Relaxed crystal structures

ZnCO3 (R-3c), relaxed in HSEsol:
{"group": "R-3c", "cell": {"a": 4.619, "c": 14.838}, "sites": [["Zn", "6b", 0, 0, 0], ["C", "6a", 0, 0, 0.25], ["O", "18e", 0.2761, 0, 0.25]]}

ZnC2O4 (P21/c), relaxed in r2SCAN:
{"group": "P2_1/c", "cell": {"a": 5.333, "b": 5.116, "c": 6.134, "beta": 119.72}, "sites": [["Zn", "2a", 0, 0, 0], ["C", "4e", 0.4553, 0.1182, 0.9101], ["O", "4e", 0.2012, 0.2028, 0.8222], ["O", "4e", 0.3578, 0.7103, 0.6351]]}
